Relaxed crystal structures

HfPd2Au3 (C2/m), relaxed in r2SCAN:
{"group": "C2/m", "cell": {"a": 5.006, "b": 8.583, "c": 5.009, "beta": 110.18}, "sites": [["Hf", "2a", 0, 0, 0], ["Pd", "4g", 0, 0.3341, 0], ["Au", "2d", 0, 0.5, 0.5], ["Au", "4h", 0, 0.1673, 0.5]]}

HfPd2Au3 (P4/mmm), relaxed in r2SCAN:
{"group": "P4/mmm", "cell": {"a": 4.001, "c": 12.678}, "sites": [["Pd", "2f", 0, 0.5, 0], ["Hf", "2g", 0, 0, 0.1568], ["Pd", "2h", 0.5, 0.5, 0.1543], ["Au", "4i", 0, 0.5, 0.3213], ["Au", "1b", 0, 0, 0.5], ["Au", "1d", 0.5, 0.5, 0.5]]}

HfPd2Ag3 (P4/mmm), relaxed in r2SCAN:
{"group": "P4/mmm", "cell": {"a": 3.97, "c": 12.774}, "sites": [["Pd", "2f", 0, 0.5, 0], ["Hf", "2g", 0, 0, 0.155], ["Pd", "2h", 0.5, 0.5, 0.1558], ["Ag", "4i", 0, 0.5, 0.3284], ["Ag", "1b", 0, 0, 0.5], ["Ag", "1d", 0.5, 0.5, 0.5]]}

HfPd2Ag3 (P4/mmm), relaxed in PBEsol:
{"group": "P4/mmm", "cell": {"a": 3.946, "c": 12.603}, "sites": [["Pd", "2f", 0, 0.5, 0], ["Hf", "2g", 0, 0, 0.1571], ["Pd", "2h", 0.5, 0.5, 0.1566], ["Ag", "4i", 0, 0.5, 0.3294], ["Ag", "1b", 0, 0, 0.5], ["Ag", "1d", 0.5, 0.5, 0.5]]}

HfPd2Ag3 (P4/nmm), relaxed in r2SCAN:
{"group": "P4/nmm", "origin": 1, "cell": {"a": 3.98, "c": 12.689}, "sites": [["Pd", "2a", 0, 0, 0], ["Hf", "2c", 0, 0.5, 0.151], ["Pd", "2c", 0, 0.5, 0.8332], ["Ag", "4f", 0, 0, 0.3303], ["Ag", "2c", 0, 0.5, 0.5023]]}

Hf3Rh2Pd5Ag10 (P4/mmm), relaxed in r2SCAN:
{"group": "P4/mmm", "cell": {"a": 3.956, "c": 21.016}, "sites": [["Hf", "1a", 0, 0, 0], ["Pd", "1c", 0.5, 0.5, 0], ["Pd", "4i", 0, 0.5, 0.0953], ["Hf", "2g", 0, 0, 0.1886], ["Rh", "2h", 0.5, 0.5, 0.192], ["Ag", "4i", 0, 0.5, 0.2939], ["Ag", "2g", 0, 0, 0.3979], ["Ag", "2h", 0.5, 0.5, 0.3965], ["Ag", "2e", 0, 0.5, 0.5]]}

HfPd2Ag3 (P4/mmm), relaxed in PBEsol:
{"group": "P4/mmm", "cell": {"a": 3.398, "c": 8.629}, "sites": [["Hf", "1a", 0, 0, 0], ["Pd", "2h", 0.5, 0.5, 0.1628], ["Ag", "2g", 0, 0, 0.334], ["Ag", "1d", 0.5, 0.5, 0.5]]}

Mg2HfRh2Ag (P4/mmm), relaxed in PBEsol:
{"group": "P4/mmm", "cell": {"a": 3.179, "c": 9.794}, "sites": [["Hf", "1a", 0, 0, 0], ["Rh", "2h", 0.5, 0.5, 0.158], ["Mg", "2g", 0, 0, 0.3227], ["Ag", "1d", 0.5, 0.5, 0.5]]}

Mg2HfIr2Ag (P4/mmm), relaxed in r2SCAN:
{"group": "P4/mmm", "cell": {"a": 3.16, "c": 10.041}, "sites": [["Hf", "1a", 0, 0, 0], ["Ir", "2h", 0.5, 0.5, 0.1608], ["Mg", "2g", 0, 0, 0.3216], ["Ag", "1d", 0.5, 0.5, 0.5]]}

Mg2HfIr2Cu (P4/mmm), relaxed in r2SCAN:
{"group": "P4/mmm", "cell": {"a": 3.169, "c": 9.426}, "sites": [["Hf", "1a", 0, 0, 0], ["Ir", "2h", 0.5, 0.5, 0.1705], ["Mg", "2g", 0, 0, 0.3384], ["Cu", "1d", 0.5, 0.5, 0.5]]}

Mg2HfIr2Au (P4/mmm), relaxed in PBEsol:
{"group": "P4/mmm", "cell": {"a": 3.154, "c": 9.881}, "sites": [["Hf", "1a", 0, 0, 0], ["Ir", "2h", 0.5, 0.5, 0.1628], ["Mg", "2g", 0, 0, 0.3281], ["Au", "1d", 0.5, 0.5, 0.5]]}

Li2HfPt2Ag (P4/mmm), relaxed in PBEsol:
{"group": "P4/mmm", "cell": {"a": 3.293, "c": 8.542}, "sites": [["Hf", "1a", 0, 0, 0], ["Pt", "2h", 0.5, 0.5, 0.174], ["Li", "2g", 0, 0, 0.3395], ["Ag", "1d", 0.5, 0.5, 0.5]]}

Li2HfPd2Ag (P4/mmm), relaxed in r2SCAN:
{"group": "P4/mmm", "cell": {"a": 3.305, "c": 8.678}, "sites": [["Hf", "1a", 0, 0, 0], ["Pd", "2h", 0.5, 0.5, 0.1721], ["Li", "2g", 0, 0, 0.3399], ["Ag", "1d", 0.5, 0.5, 0.5]]}

Li2HfPt2Au (P4/mmm), relaxed in r2SCAN:
{"group": "P4/mmm", "cell": {"a": 3.311, "c": 8.518}, "sites": [["Hf", "1a", 0, 0, 0], ["Pt", "2h", 0.5, 0.5, 0.1742], ["Li", "2g", 0, 0, 0.3451], ["Au", "1d", 0.5, 0.5, 0.5]]}

Mg2HfIr2Ag (P-3m1), relaxed in r2SCAN:
{"group": "P-3m1", "cell": {"a": 4.501, "c": 11.261}, "sites": [["Mg", "1a", 0, 0, 0], ["Ir", "2d", "1/3", "2/3", 0.0809], ["Hf", "2d", "2/3", "1/3", 0.1612], ["Ir", "2c", 0, 0, 0.2435], ["Mg", "2d", "1/3", "2/3", 0.3262], ["Ag", "2d", "2/3", "1/3", 0.4146], ["Mg", "1b", 0, 0, 0.5]]}

Mg2HfIr2Ag (P4/mmm), relaxed in r2SCAN:
{"group": "P4/mmm", "cell": {"a": 3.193, "c": 19.628}, "sites": [["Mg", "1a", 0, 0, 0], ["Ir", "2h", 0.5, 0.5, 0.0798], ["Hf", "2g", 0, 0, 0.1604], ["Ir", "2h", 0.5, 0.5, 0.2407], ["Mg", "2g", 0, 0, 0.3225], ["Ag", "2h", 0.5, 0.5, 0.4095], ["Mg", "1b", 0, 0, 0.5]]}
